Relaxed point defects in PdC2Na2 (P-3m1)

Each is one defect in a periodic cell, named by the atoms that it adds and removes. Nearby atoms may have rearranged, and its site needn't be the most stable one. Unless it was free, the lattice is the bulk crystal's, which may come from another functional.

Na in place of one C atom (C23Na25Pd12, charge -1), relaxed in r2SCAN+rVV10:
60
Lattice="8.805 0 -5.242 -4.4025 7.6254 -5.242 4.4025 7.6254 5.242" pbc="T T T"
Pd 4.436 7.585 -10.038
C 4.375 7.615 -7.933
C 6.672 3.696 -7.194
C -0.067 7.665 -7.183
C 6.702 11.451 -7.247
Na 4.421 4.981 -6.798
Na 6.693 8.817 -6.84
Na 2.076 8.975 -6.205
Pd 4.396 7.62 -5.852
Pd 6.625 11.316 -5.261
Pd 6.635 3.722 -5.205
Pd -0.1 7.605 -5.185
Na 6.54 6.381 -4.012
Na 2.26 6.401 -3.914
Na 4.386 10.077 -3.923
Na 8.836 10.107 -3.791
Na 6.654 1.243 -3.72
Na 4.18 2.651 -3.72
Na 0.064 10.206 -3.669
Na 9.063 2.592 -3.477
Na -2.241 6.292 -3.508
C 4.412 7.615 -3.495
Na 6.678 13.718 -3.527
C 2.114 3.894 -3.266
C 6.57 11.241 -3.268
C 6.583 3.807 -3.223
C 0.034 7.606 -3.202
C 8.851 7.579 -3.207
C 2.238 11.514 -3.215
C 4.421 7.627 -2.211
C 2.232 3.844 -2.009
C 6.594 3.853 -1.959
C 6.539 11.333 -2.009
C 2.194 11.448 -1.954
C 0.117 7.584 -1.943
C 8.852 7.618 -1.945
Na 11.106 8.807 -1.583
Na 0.053 5.039 -1.476
Na 8.855 5.112 -1.453
Na 4.439 5.161 -1.521
Na 6.61 8.834 -1.542
Na 2.286 8.89 -1.47
Na 4.349 12.698 -1.468
Na 0.02 12.767 -1.272
Na 2.09 1.293 -1.226
Pd 2.326 3.891 -0.016
Pd 6.622 3.932 0.036
Pd 0.104 7.569 0.044
Pd 4.441 7.632 -0.035
Pd 8.844 7.657 0.049
Pd 2.214 11.398 0.039
Pd 6.501 11.453 -0.023
Na 2.299 6.372 1.49
Na 4.427 10.116 1.464
Na 6.593 6.44 1.58
C 2.351 3.905 1.979
C 8.806 7.684 2.039
C 2.251 11.335 2.029
C 4.435 7.628 2.125
C 4.453 7.594 3.409

Na in place of one C atom (C23Na25Pd12, charge +2, atomic moments summing to 0.6 μB), loosely relaxed in r2SCAN+rVV10:
60
Lattice="8.805 0 -5.242 -4.4025 7.6254 -5.242 4.4025 7.6254 5.242" pbc="T T T"
Pd 4.443 7.591 -10.137
C 4.4 7.597 -8.235
C 6.676 3.757 -7.203
C 0.01 7.633 -7.197
C 6.65 11.431 -7.229
Na 4.402 4.724 -6.825
Na 6.858 8.93 -6.847
Pd 4.407 7.564 -6.357
Na 1.993 9.045 -6.258
Pd 6.669 3.787 -5.214
Pd 2.084 3.894 -5.243
Pd -0.042 7.568 -5.2
Pd 6.58 11.326 -5.242
Na 6.616 1.303 -3.892
Na 8.746 10.042 -3.866
Na 6.536 6.383 -3.798
Na 4.197 2.739 -3.72
Na 2.269 6.411 -3.707
Na 4.376 10.061 -3.7
Na 0.144 10.167 -3.694
Na 9.024 2.793 -3.607
Na -2.12 6.217 -3.564
Na 6.445 13.707 -3.577
C 6.631 3.799 -3.223
C 2.132 3.924 -3.238
C 0.014 7.576 -3.213
C 4.417 7.6 -3.171
C 8.809 7.552 -3.216
C 6.558 11.291 -3.246
C 2.264 11.5 -3.214
C 2.289 3.84 -1.988
C 6.683 3.831 -1.959
C 0.072 7.517 -1.953
C 8.811 7.645 -1.957
C 2.167 11.4 -1.96
C 6.506 11.409 -1.988
C 4.424 7.642 -1.906
Na 11.021 8.865 -1.799
Na 0.109 4.995 -1.456
Na 6.604 8.905 -1.455
Na 0.003 12.691 -1.454
Na 2.222 1.306 -1.413
Na 4.498 5.154 -1.423
Na 8.875 5.169 -1.434
Na 2.224 8.847 -1.38
Na 4.277 12.667 -1.425
Pd 2.399 3.812 0.008
Pd 6.718 3.928 0.037
Pd 0.042 7.499 0.035
Pd 8.837 7.72 0.035
Pd 2.134 11.349 0.037
Pd 4.422 7.656 0.165
Na 2.239 6.312 1.475
Na 4.412 10.21 1.494
Na 6.652 6.417 1.588
C 2.389 3.827 2
C 8.846 7.731 2.026
C 2.159 11.338 2.024
C 4.434 7.645 2.216
C 4.45 7.62 3.486

Pd in place of one Na atom (C24Na23Pd13, charge +1, atomic moments summing to 1.7 μB), loosely relaxed in r2SCAN+rVV10:
60
Lattice="8.805 0 -5.242 -4.4025 7.6254 -5.242 4.4025 7.6254 5.242" pbc="T T T"
C 4.428 8.17 -8.447
C 6.663 3.722 -7.215
C 0.069 7.603 -7.237
C 4.441 7.734 -7.246
C 6.628 11.452 -7.217
Na 4.492 4.999 -6.676
Na 2.254 8.889 -6.712
Na 6.589 8.952 -6.725
Pd 4.457 7.536 -5.255
Pd 8.822 0.525 -5.216
Pd 6.804 3.572 -5.225
Pd 0.043 7.63 -5.245
Pd 8.777 7.617 -5.243
Pd 6.702 11.539 -5.239
Na 4.482 2.488 -3.786
Na 2.194 6.349 -3.773
Na -2.292 6.522 -3.777
Na 8.809 10.142 -3.779
Na 4.41 10.163 -3.803
Na 6.641 6.193 -3.719
Na -0.077 10.172 -3.687
Na 6.752 14.13 -3.719
Pd 8.812 2.785 -3.603
C -0.004 7.637 -3.254
C 8.768 7.581 -3.255
C 6.817 3.569 -3.216
C 2.214 3.77 -3.233
C 4.428 7.562 -3.248
C 2.152 11.451 -3.233
C 6.647 11.501 -3.243
C 2.121 3.719 -1.973
C 6.585 3.741 -1.972
C 8.759 7.531 -1.993
C -0.021 7.643 -1.992
C 4.372 7.582 -1.983
C 6.644 11.422 -1.981
C 2.184 11.485 -1.97
Na 2.308 1.207 -1.6
Na 10.906 8.796 -1.609
Na 4.282 5.032 -1.452
Na -0.033 5.115 -1.547
Na 6.594 8.834 -1.492
Na 2.172 8.928 -1.47
Na 4.446 12.718 -1.513
Na 8.79 5.006 -1.41
Na 0.053 12.921 -1.397
Pd 1.986 3.59 0.02
Pd 6.521 3.819 0.009
Pd 8.805 7.546 -0.003
Pd 4.336 7.571 0.02
Pd 6.641 11.392 0.014
Pd 2.203 11.533 0.024
Na 2.117 6.224 1.453
Na 6.596 6.356 1.451
Na 4.384 10.15 1.568
C 1.966 3.617 2.033
C 4.346 7.61 2.026
C 8.834 7.581 1.986
C 2.194 11.49 2.014
C 4.396 7.778 3.281

Pd in place of one Na atom (C24Na23Pd13, charge +3), relaxed in r2SCAN+rVV10:
60
Lattice="8.805 0 -5.242 -4.4025 7.6254 -5.242 4.4025 7.6254 5.242" pbc="T T T"
C 4.379 8.359 -8.454
C 4.415 7.867 -7.268
C 6.704 3.644 -7.208
C 0.013 7.575 -7.232
C 6.667 11.465 -7.18
Na 4.533 4.954 -6.669
Na 6.634 8.952 -6.683
Na 2.163 8.841 -6.643
Pd 4.456 7.536 -5.301
Pd 8.699 0.72 -5.224
Pd 6.921 3.385 -5.218
Pd 2.245 3.781 -5.217
Pd -0.058 7.588 -5.24
Pd 8.757 7.567 -5.238
Pd 6.706 11.565 -5.225
Na 4.49 2.465 -3.774
Na 2.167 6.367 -3.766
Na 8.779 10.107 -3.806
Na 4.412 10.15 -3.798
Na 6.655 6.145 -3.698
Na -2.365 6.552 -3.743
Na -0.02 10.097 -3.663
Na 6.719 14.17 -3.674
Pd 8.971 2.899 -3.529
C 4.44 7.543 -3.283
C 8.751 7.543 -3.251
C 6.941 3.445 -3.206
C 2.23 3.769 -3.227
C -0.056 7.589 -3.249
C 2.142 11.453 -3.242
C 6.657 11.52 -3.233
C 2.158 3.711 -1.964
C 6.66 3.666 -1.973
C 8.72 7.512 -1.989
C -0.032 7.604 -1.986
C 4.385 7.578 -2.014
C 6.661 11.443 -1.968
C 2.151 11.488 -1.975
Na 10.826 8.753 -1.773
Na 2.277 1.203 -1.661
Na -0.014 5.089 -1.575
Na 4.318 5.056 -1.496
Na 6.591 8.843 -1.501
Na 4.429 12.698 -1.52
Na 2.161 8.913 -1.441
Na 0.051 12.975 -1.44
Na 8.803 5.047 -1.337
Pd 2.085 3.599 0.036
Pd 6.505 3.805 -0.008
Pd 4.34 7.581 0.002
Pd 8.774 7.568 0.001
Pd 2.152 11.537 0.032
Na 2.13 6.234 1.421
Na 6.599 6.355 1.448
Na 4.373 10.175 1.543
C 2.088 3.646 2.046
C 4.34 7.647 2.019
C 8.811 7.588 1.989
C 2.178 11.473 2.031
C 4.341 7.869 3.268

Pd in place of one Na atom (C24Na23Pd13, charge -1), loosely relaxed in r2SCAN+rVV10:
60
Lattice="8.805 0 -5.242 -4.4025 7.6254 -5.242 4.4025 7.6254 5.242" pbc="T T T"
C 4.443 7.951 -8.433
C 6.677 3.757 -7.21
C 4.45 7.52 -7.232
C 0.097 7.637 -7.241
C 6.674 11.522 -7.242
Na 2.364 8.945 -6.784
Na 6.49 8.999 -6.793
Na 4.516 4.959 -6.623
Pd 6.832 3.641 -5.225
Pd 4.46 7.479 -5.224
Pd 0.08 7.68 -5.25
Pd 8.72 7.66 -5.25
Pd 6.704 11.553 -5.235
Na 4.402 10.172 -3.85
Na 4.536 2.531 -3.772
Na 2.199 6.333 -3.787
Na -2.26 6.475 -3.765
Na 8.823 10.177 -3.79
Na 6.6 6.182 -3.715
Na -0.144 10.26 -3.717
Na 6.762 14.068 -3.714
Pd 8.797 2.545 -3.614
C 8.751 7.607 -3.26
C 0.007 7.687 -3.26
C 6.854 3.626 -3.201
C 2.234 3.776 -3.231
C 4.413 7.587 -3.236
C 2.159 11.459 -3.24
C 6.638 11.474 -3.246
C 2.118 3.771 -1.972
C 6.509 3.82 -1.989
C 8.775 7.541 -1.999
C 4.353 7.604 -1.973
C -0.053 7.691 -1.998
C 6.647 11.402 -1.984
C 2.213 11.489 -1.977
Na 8.778 4.935 -1.551
Na 2.292 1.26 -1.531
Na -0.034 5.151 -1.508
Na 6.585 8.836 -1.493
Na 10.963 8.828 -1.513
Na 2.159 8.941 -1.49
Na 4.464 12.723 -1.491
Na 4.245 5.041 -1.388
Na 0.052 12.873 -1.383
Pd 0.038 0.29 0.024
Pd 1.927 3.691 0.012
Pd 6.45 3.85 0.014
Pd 8.807 7.523 -0.008
Pd 4.327 7.581 0.024
Pd 6.651 11.391 0.013
Pd 2.211 11.507 0.019
Na 2.127 6.242 1.465
Na 6.585 6.369 1.457
Na 4.394 10.174 1.588
C 1.911 3.683 2.037
C 4.355 7.623 2.019
C 8.852 7.589 1.982
C 2.209 11.488 2.015
C 4.42 7.727 3.278

Pd in place of one Na atom (C24Na23Pd13, charge +2, atomic moments summing to 0.9 μB), loosely relaxed in r2SCAN+rVV10:
60
Lattice="8.805 0 -5.242 -4.4025 7.6254 -5.242 4.4025 7.6254 5.242" pbc="T T T"
C 4.435 8.364 -8.444
C 4.447 7.863 -7.262
C 6.656 3.69 -7.217
C 0.072 7.576 -7.23
C 6.652 11.44 -7.207
Na 4.5 4.988 -6.655
Na 2.201 8.886 -6.666
Na 6.658 8.947 -6.68
Pd 4.464 7.558 -5.294
Pd 8.812 0.669 -5.222
Pd 6.794 3.492 -5.225
Pd 2.242 3.784 -5.228
Pd 0.005 7.601 -5.239
Pd 8.789 7.559 -5.236
Pd 6.713 11.58 -5.245
Na 4.454 2.466 -3.804
Na 2.183 6.354 -3.77
Na -2.309 6.544 -3.756
Na 8.803 10.114 -3.783
Na 4.421 10.175 -3.789
Na 6.642 6.187 -3.709
Na -0.052 10.129 -3.689
Na 6.762 14.172 -3.695
Pd 8.803 2.893 -3.498
C 4.429 7.557 -3.275
C 6.792 3.535 -3.209
C 2.211 3.755 -3.232
C 8.779 7.543 -3.25
C -0.017 7.606 -3.249
C 2.142 11.459 -3.237
C 6.677 11.522 -3.246
C 2.119 3.67 -1.974
C 6.58 3.729 -1.961
C 8.757 7.512 -1.987
C -0.009 7.6 -1.986
C 4.375 7.572 -2.008
C 6.663 11.435 -1.983
C 2.172 11.488 -1.972
Na 2.334 1.172 -1.686
Na 10.883 8.767 -1.711
Na -0.027 5.078 -1.561
Na 4.249 5.026 -1.462
Na 6.6 8.834 -1.485
Na 2.168 8.916 -1.454
Na 4.445 12.701 -1.516
Na 0.065 12.952 -1.448
Na 8.794 5.025 -1.332
Pd 1.988 3.494 0.027
Pd 6.497 3.819 0.004
Pd 4.348 7.564 0.008
Pd 8.81 7.554 0.002
Pd 2.162 11.53 0.024
Na 2.128 6.181 1.437
Na 6.614 6.363 1.442
Na 4.367 10.165 1.549
C 1.988 3.568 2.046
C 4.351 7.627 2.024
C 8.849 7.578 1.992
C 2.176 11.489 2.016
C 4.403 7.85 3.271

Pd in place of one C atom (C23Na24Pd13, charge +2), loosely relaxed in r2SCAN+rVV10:
60
Lattice="8.805 0 -5.242 -4.4025 7.6254 -5.242 4.4025 7.6254 5.242" pbc="T T T"
C 4.451 6.947 -7.419
C 6.536 3.824 -7.171
C 0.004 7.765 -7.239
C 6.699 11.482 -7.157
Na 2.264 8.955 -6.665
Na 6.811 9.03 -6.555
Na 4.37 4.609 -6.058
Pd 4.499 7.406 -5.59
Pd 0.15 7.778 -5.253
Pd 6.751 3.662 -5.189
Pd 2.299 11.476 -5.172
Pd 6.925 11.676 -5.159
Na 8.917 2.282 -3.878
Na -1.869 6.572 -3.765
Na 0.05 10.231 -3.812
Na 6.238 14.137 -3.77
Na 6.676 6.245 -3.668
Na 2.24 6.353 -3.656
Na 8.828 10.003 -3.672
Na 4.595 10.318 -3.742
Na 4.355 2.611 -3.524
C 4.484 7.65 -3.508
Pd 8.804 13.214 -3.406
C 8.789 7.564 -3.252
C 0.183 7.762 -3.253
C 6.75 3.679 -3.19
C 2.019 3.791 -3.197
C 2.263 11.522 -3.166
C 6.916 11.708 -3.15
C 4.403 7.659 -2.24
C 8.726 7.646 -1.993
C 0.092 7.655 -1.997
Na -0.018 12.748 -1.985
C 2.171 3.816 -1.941
C 6.701 3.794 -1.93
C 6.569 11.536 -1.935
C 2.135 11.587 -1.909
Na 2.12 1.262 -1.562
Na 8.903 5.098 -1.502
Na 6.556 8.941 -1.497
Na 2.17 9.066 -1.544
Na -0.001 5.083 -1.443
Na 10.964 8.779 -1.391
Na 4.277 12.857 -1.396
Na 4.433 5.065 -1.343
Pd 4.338 7.697 -0.221
Pd -0.021 14.867 -0.22
Pd 0.029 7.572 -0.006
Pd 8.631 7.756 -0.007
Pd 6.357 11.407 0.047
Pd 2.202 3.784 0.062
Pd 1.847 11.739 0.085
Na 2.18 6.366 1.403
Na 6.544 6.441 1.395
Na 4.076 10.243 1.512
C 4.33 7.693 1.812
C 8.637 7.776 1.994
C 2.203 3.78 2.067
C 1.839 11.713 2.101
C 4.345 7.658 3.08

Pd in place of one C atom (C23Na24Pd13, charge -2), relaxed in r2SCAN+rVV10:
60
Lattice="8.805 0 -5.242 -4.4025 7.6254 -5.242 4.4025 7.6254 5.242" pbc="T T T"
Pd 4.431 7.367 -7.939
C -0.076 7.585 -7.283
C 6.704 11.456 -7.269
C 6.652 3.659 -7.233
C 4.333 8.779 -6.755
Na 6.792 8.858 -6.772
Na 1.973 9.033 -6.814
Na 4.396 4.918 -6.557
Pd 0.011 7.588 -5.292
Pd 6.653 11.384 -5.277
Pd 6.623 3.71 -5.24
Pd -4.346 7.619 -5.236
Pd 4.417 7.716 -5.168
Na 2.23 6.304 -3.891
Na 6.629 6.337 -3.885
Na 4.344 10.175 -3.934
Na 6.497 13.912 -3.87
Na 4.346 2.527 -3.84
Na -2.06 6.236 -3.849
Na 8.822 10.118 -3.752
Na 0.02 10.163 -3.79
Na 8.823 2.542 -3.654
C 2.15 3.767 -3.286
C 6.53 3.851 -3.259
C 0.099 7.597 -3.3
C 8.841 7.576 -3.3
C 6.576 11.342 -3.288
C 2.185 11.471 -3.258
C 4.414 7.5 -3.181
C 2.177 3.781 -2.023
C 6.503 3.951 -2.001
C 0.143 7.567 -2.039
C 8.796 7.573 -2.037
C 6.54 11.318 -2.026
C 2.202 11.398 -1.997
C 4.391 7.59 -1.92
Na 6.554 8.811 -1.585
Na -0.016 5.036 -1.496
Na 8.812 4.992 -1.515
Na 4.328 5.127 -1.521
Na 2.266 8.863 -1.529
Na 4.39 12.664 -1.512
Na 2.185 1.257 -1.414
Na 11.031 8.777 -1.409
Na 0.05 12.721 -1.384
Pd 8.725 7.59 -0.051
Pd 2.204 3.816 -0.033
Pd 6.522 3.931 -0.006
Pd 0.112 7.562 -0.043
Pd 4.397 7.609 0.041
Pd 2.22 11.338 -0.004
Pd 6.518 11.33 -0.032
Na 2.25 6.338 1.506
Na 6.56 6.374 1.52
Na 4.398 10.08 1.532
C 8.725 7.622 1.938
C 2.263 3.847 1.954
C 4.407 7.595 2.012
C 2.239 11.307 1.989
C 4.431 7.602 3.276

Pd in place of one C atom (C23Na24Pd13, charge +3, atomic moments summing to 0.8 μB), relaxed in r2SCAN+rVV10:
60
Lattice="8.805 0 -5.242 -4.4025 7.6254 -5.242 4.4025 7.6254 5.242" pbc="T T T"
C 4.462 6.916 -7.338
C 6.531 3.835 -7.203
C -0.001 7.75 -7.235
C 6.698 11.517 -7.166
Na 2.227 8.953 -6.625
Na 6.854 9.109 -6.521
Na 4.378 4.597 -5.915
Pd 4.528 7.45 -5.552
Pd 6.79 3.633 -5.225
Pd 0.14 7.718 -5.249
Pd 2.297 11.481 -5.189
Pd 7.025 11.756 -5.174
Na 0.048 10.168 -3.911
Na 8.93 2.303 -3.794
Na 6.228 14.156 -3.76
Na -1.895 6.609 -3.661
Na 4.624 10.363 -3.746
Na 6.694 6.24 -3.641
Na 2.234 6.343 -3.639
Na 8.83 10.005 -3.598
Na 4.358 2.607 -3.462
C 4.485 7.672 -3.486
Pd 8.761 13.156 -3.276
C 6.76 3.668 -3.216
C 2.006 3.772 -3.211
C 8.783 7.584 -3.249
C 0.183 7.746 -3.248
C 2.247 11.549 -3.178
C 6.954 11.756 -3.155
Na -0.049 12.675 -2.358
C 4.385 7.68 -2.22
C 2.162 3.79 -1.954
C 6.705 3.796 -1.956
C 0.082 7.671 -1.991
C 8.746 7.676 -1.99
C 6.58 11.561 -1.947
C 2.089 11.657 -1.927
Na 2.105 1.212 -1.559
Na 2.149 9.106 -1.593
Na 8.917 5.131 -1.474
Na 6.556 8.933 -1.489
Na 0.019 5.103 -1.441
Na 11.036 8.705 -1.391
Na 4.257 12.86 -1.396
Na 4.419 5.085 -1.342
Pd 0.084 14.497 -0.292
Pd 4.306 7.726 -0.209
Pd 0.015 7.593 -0.003
Pd 8.676 7.788 -0.005
Pd 6.335 11.403 0.028
Pd 2.191 3.758 0.051
Pd 1.712 11.875 0.06
Na 2.128 6.372 1.369
Na 6.581 6.475 1.38
Na 4.051 10.268 1.508
C 4.317 7.671 1.813
C 8.652 7.793 1.996
C 2.194 3.777 2.061
C 1.788 11.773 2.089
C 4.382 7.514 3.069

Pd in place of one C atom (C23Na24Pd13, charge +1, atomic moments summing to 0.6 μB), relaxed in r2SCAN+rVV10:
60
Lattice="8.805 0 -5.242 -4.4025 7.6254 -5.242 4.4025 7.6254 5.242" pbc="T T T"
Pd 5.014 5.954 -8.487
C 0.224 7.764 -7.269
C 6.475 3.898 -7.197
C 4.493 7.182 -7.209
C 6.546 11.337 -7.202
Na 2.441 8.986 -6.933
Na 6.639 8.779 -6.755
Na 4.102 4.735 -6.205
Pd 4.379 7.518 -5.346
Pd 0.458 7.902 -5.297
Pd 6.601 3.74 -5.233
Pd 6.535 11.325 -5.209
Na -1.4 6.508 -4.115
Na 8.906 2.421 -3.945
Na 6.659 6.325 -3.769
Na 4.329 10.115 -3.754
Na 6.558 13.873 -3.766
Na 4.309 2.534 -3.652
Na 8.726 10.195 -3.7
Na -0.006 10.304 -3.722
Na 2.255 6.246 -3.612
C 4.416 7.573 -3.299
C 8.792 7.66 -3.283
C 0.393 7.88 -3.277
C 1.989 3.731 -3.207
C 6.645 3.739 -3.234
C 6.462 11.331 -3.205
C 2.181 11.55 -3.213
C 2.146 3.829 -1.957
C 6.616 3.823 -1.974
C 4.356 7.619 -2.036
C 8.779 7.609 -2.02
C 0.18 7.74 -2.039
C 2.086 11.649 -1.957
C 6.35 11.294 -1.947
Na -0.215 12.748 -1.652
Na 4.356 12.832 -1.618
Na 2.29 1.277 -1.499
Na 8.828 5.052 -1.497
Na 6.566 8.816 -1.529
Na 2.224 9.106 -1.497
Na -0.03 5.15 -1.366
Na 4.411 5.098 -1.38
Na 10.985 8.788 -1.352
Pd 0.162 15.036 -0.079
Pd 2.194 3.849 0.029
Pd 6.611 3.844 0.025
Pd 8.761 7.596 -0.02
Pd 0.043 7.696 -0.039
Pd 4.316 7.696 -0.041
Pd 1.935 11.783 0.045
Pd 6.266 11.275 0.059
Na 2.149 6.397 1.405
Na 6.527 6.444 1.449
Na 4.076 10.233 1.601
C 2.158 3.81 2.022
C 8.838 7.644 1.971
C 4.327 7.715 1.967
C 1.911 11.808 2.052
C 4.407 7.725 3.23

Pd in place of one C atom (C23Na24Pd13, charge -1, atomic moments summing to 0.6 μB), loosely relaxed in r2SCAN+rVV10:
60
Lattice="8.805 0 -5.242 -4.4025 7.6254 -5.242 4.4025 7.6254 5.242" pbc="T T T"
Pd 4.418 7.361 -7.937
C -0.073 7.587 -7.276
C 6.713 11.473 -7.269
C 6.643 3.68 -7.233
C 4.394 8.786 -6.768
Na 6.816 8.894 -6.793
Na 2.004 8.998 -6.802
Na 4.39 4.913 -6.56
Pd -0.005 7.602 -5.284
Pd 6.668 11.404 -5.277
Pd 6.625 3.708 -5.24
Pd 4.412 7.708 -5.176
Na -2.071 6.241 -3.856
Na 2.221 6.306 -3.868
Na 6.624 6.322 -3.86
Na 4.361 10.17 -3.914
Na 6.485 13.901 -3.861
Na 4.348 2.524 -3.822
Na 0.019 10.17 -3.793
Na 8.837 2.549 -3.663
Na 8.82 10.118 -3.747
C 2.151 3.766 -3.286
C 6.541 3.827 -3.257
C 0.081 7.601 -3.294
C 8.835 7.569 -3.292
C 6.578 11.341 -3.289
C 2.189 11.458 -3.257
C 4.414 7.497 -3.187
C 2.179 3.781 -2.025
C 6.506 3.913 -1.999
C 0.13 7.565 -2.033
C 8.789 7.565 -2.032
C 6.542 11.322 -2.028
C 2.209 11.397 -1.997
C 4.39 7.586 -1.929
Na 6.553 8.816 -1.573
Na -0.014 5.032 -1.495
Na 8.812 4.985 -1.515
Na 4.337 5.116 -1.527
Na 2.262 8.864 -1.536
Na 4.393 12.667 -1.517
Na 2.176 1.256 -1.432
Na 11.01 8.794 -1.433
Na 0.061 12.736 -1.402
Pd 0.025 0.011 -0.002
Pd 2.214 3.818 -0.034
Pd 6.534 3.906 -0.005
Pd 0.097 7.563 -0.038
Pd 4.394 7.609 0.034
Pd 8.718 7.594 -0.044
Pd 2.226 11.341 -0.004
Pd 6.519 11.342 -0.033
Na 2.244 6.334 1.508
Na 6.555 6.365 1.508
Na 4.394 10.085 1.54
C 8.726 7.61 1.946
C 2.269 3.849 1.955
C 4.398 7.597 2.007
C 2.234 11.324 1.99
C 4.412 7.615 3.27

C in place of one Na atom (C25Na23Pd12, charge +1), relaxed in r2SCAN+rVV10:
60
Lattice="8.805 0 -5.242 -4.4025 7.6254 -5.242 4.4025 7.6254 5.242" pbc="T T T"
C 4.417 7.75 -8.398
C 0.107 7.629 -7.282
C 4.457 7.529 -7.158
C 6.674 11.541 -7.164
C 6.761 3.703 -7.131
Na 2.376 8.946 -6.825
Na 6.457 9.03 -6.839
Na 4.53 4.988 -6.697
Pd 0.07 7.672 -5.291
Pd 8.705 7.661 -5.293
Pd 4.464 7.517 -5.166
Pd 2.092 11.431 -5.165
Pd 6.665 11.546 -5.166
Pd 8.795 0.639 -5.127
C 8.825 2.552 -5.104
Pd 7.151 3.476 -5.133
Pd 2.282 3.791 -5.143
Na 4.516 2.487 -3.804
Na 2.211 6.393 -3.818
Na -2.225 6.486 -3.807
Na 4.416 10.163 -3.773
Na 8.763 10.159 -3.821
Na -0.062 10.211 -3.664
Na 6.663 14.025 -3.656
Na 6.599 6.258 -3.644
C 8.74 7.597 -3.302
C -0.007 7.688 -3.301
C 6.705 3.703 -3.158
C 2.221 3.788 -3.15
C 4.412 7.577 -3.164
C 2.17 11.451 -3.161
C 6.637 11.481 -3.161
C 8.743 7.513 -2.042
C -0.07 7.718 -2.04
C 2.062 3.737 -1.898
C 6.496 3.808 -1.92
C 4.369 7.586 -1.9
C 6.668 11.43 -1.898
C 2.173 11.495 -1.897
Na 2.331 1.216 -1.696
Na -0.014 5.226 -1.69
Na 10.859 8.806 -1.701
Na 8.774 4.891 -1.6
Na 2.178 8.934 -1.461
Na 6.583 8.863 -1.456
Na 4.44 12.705 -1.461
Na 0.02 12.877 -1.465
Na 4.265 5.028 -1.441
Pd 8.803 7.515 -0.049
Pd 1.667 3.513 0.104
Pd 4.352 7.571 0.105
Pd 2.165 11.509 0.107
Na 2.093 6.285 1.412
Na 6.624 6.326 1.42
Na 4.402 10.167 1.526
C 8.845 7.594 1.941
C 2.108 3.798 2.076
C 4.366 7.639 2.107
C 2.223 11.464 2.104
C 4.391 7.823 3.356

C in place of one Na atom (C25Na23Pd12, charge +3), loosely relaxed in r2SCAN+rVV10:
60
Lattice="8.805 0 -5.242 -4.4025 7.6254 -5.242 4.4025 7.6254 5.242" pbc="T T T"
C 4.417 8.774 -8.539
C 4.437 8.109 -7.431
C 0.094 7.565 -7.266
C 6.641 11.505 -7.124
C 6.766 3.61 -7.017
Na 4.573 4.86 -6.596
Na 2.108 9.001 -6.635
Na 6.735 9.063 -6.635
Pd 4.465 7.642 -5.552
Pd 0.003 7.609 -5.272
Pd 2.063 11.47 -5.124
Pd 6.701 11.594 -5.107
Pd 7.336 3.224 -5.01
Pd 2.278 3.805 -5.032
C 8.805 2.23 -4.172
Na 4.552 2.439 -3.887
Na 2.192 6.427 -3.809
Na -2.276 6.538 -3.821
Na 8.747 10.092 -3.795
Na 4.414 10.226 -3.754
Na -0.083 10.166 -3.705
Na 6.635 6.228 -3.605
Na 6.695 14.109 -3.63
C 4.436 7.583 -3.504
C 8.791 7.517 -3.286
C -0.046 7.648 -3.284
C 6.755 3.629 -3.132
C 2.136 11.454 -3.096
C 6.684 11.534 -3.085
C 2.173 3.74 -3.018
C 4.395 7.557 -2.237
C 8.746 7.458 -2.025
C -0.029 7.647 -2.02
Na 2.383 1.161 -1.863
C 6.538 3.798 -1.9
Na 10.849 8.708 -1.859
C 1.99 3.626 -1.768
C 2.172 11.475 -1.829
C 6.685 11.463 -1.818
Na -0.038 5.166 -1.734
Na 4.231 4.923 -1.508
Na 8.783 4.895 -1.523
Na 2.155 8.94 -1.473
Na 6.637 8.88 -1.46
Na 4.424 12.679 -1.452
Na 0.039 12.825 -1.5
Pd 0.015 0.67 -0.22
Pd 4.355 7.523 -0.206
Pd 8.818 7.503 -0.036
Pd -0.02 7.559 -0.031
Pd 2.158 11.502 0.207
Pd 1.483 3.231 0.254
Na 2.132 6.153 1.362
Na 6.626 6.331 1.407
Na 4.378 10.115 1.504
C 4.36 7.571 1.805
C 8.858 7.564 1.955
C 2.023 3.665 2.134
C 2.21 11.411 2.218
C 4.414 7.707 3.062

C in place of one Na atom (C25Na23Pd12, charge -1), relaxed in r2SCAN+rVV10:
60
Lattice="8.805 0 -5.242 -4.4025 7.6254 -5.242 4.4025 7.6254 5.242" pbc="T T T"
C 4.473 7.668 -8.408
C 0.157 7.662 -7.276
C 4.46 7.481 -7.159
C 6.643 11.503 -7.155
C 6.714 3.747 -7.131
Na 2.437 9.008 -6.93
Na 6.455 8.99 -6.854
Na 4.526 4.981 -6.641
Pd 0.127 7.721 -5.288
Pd 8.735 7.683 -5.288
Pd 4.44 7.549 -5.168
Pd 2.08 11.442 -5.161
Pd 6.644 11.516 -5.159
Pd 8.809 0.568 -5.134
C 8.718 2.484 -5.112
Pd 7.081 3.49 -5.127
Pd 2.249 3.788 -5.14
Na -2.18 6.474 -3.869
Na 4.503 2.507 -3.827
Na 2.222 6.371 -3.803
Na 4.39 10.176 -3.785
Na 8.793 10.175 -3.809
Na 6.599 6.276 -3.722
Na -0.107 10.25 -3.717
Na 6.707 14.021 -3.698
C 8.776 7.612 -3.297
C 0.041 7.723 -3.298
C 6.62 3.79 -3.16
C 4.412 7.606 -3.168
C 2.171 11.448 -3.164
C 6.624 11.455 -3.161
C 2.183 3.783 -3.138
C 8.774 7.53 -2.035
C -0.033 7.732 -2.035
C 2.042 3.737 -1.88
C 6.456 3.869 -1.911
C 4.357 7.595 -1.903
C 6.649 11.414 -1.895
C 2.2 11.5 -1.9
Na 10.927 8.8 -1.655
Na 2.339 1.21 -1.644
Na 8.756 4.897 -1.619
Na -0.045 5.23 -1.625
Na 6.585 8.845 -1.456
Na 2.181 8.942 -1.468
Na 4.215 5.025 -1.398
Na 4.451 12.735 -1.448
Na 0.022 12.843 -1.409
Pd 8.827 7.535 -0.043
Pd 1.597 3.486 0.112
Pd 4.345 7.586 0.094
Pd 2.203 11.5 0.096
Na 2.119 6.261 1.398
Na 6.628 6.335 1.408
Na 4.394 10.155 1.568
C 8.882 7.606 1.947
C 2.083 3.787 2.079
C 4.398 7.602 2.094
C 2.208 11.47 2.095
C 4.435 7.73 3.354
